Relaxed structures from a DFT study of gaseous AlH(OH); name: hydrido(hydroxo)aluminium

They can include metastable forms and fragments. An ion may have rearranged or come apart. Learned potentials proposed many of the starting structures.

The neutral form of AlH(OH) (1 Al, 2 H and 1 O atoms, doublet), relaxed in ωB97X-D3(BJ):
4
pbc="F F F"
Al -0.362 -0.722 0.238
H 0.883 -1.722 0.341
O 0.051 0.863 -0.233
H -0.572 1.581 -0.346

The cation of AlH(OH) (1 Al, 2 H and 1 O atoms, charge +1, singlet), relaxed in ωB97X-D3(BJ):
4
pbc="F F F"
Al 0.196 -0.605 0.139
H 0.657 -2.037 0.469
O -0.283 0.876 -0.205
H -0.57 1.766 -0.404

The anion of AlH(OH) (1 Al, 2 H and 1 O atoms, charge -1, singlet), relaxed in ωB97X-D3(BJ):
4
pbc="F F F"
Al 1.092 0.345 0.024
H -0.108 1.412 -0.64
O -0.041 -0.99 0.431
H -0.942 -0.767 0.185
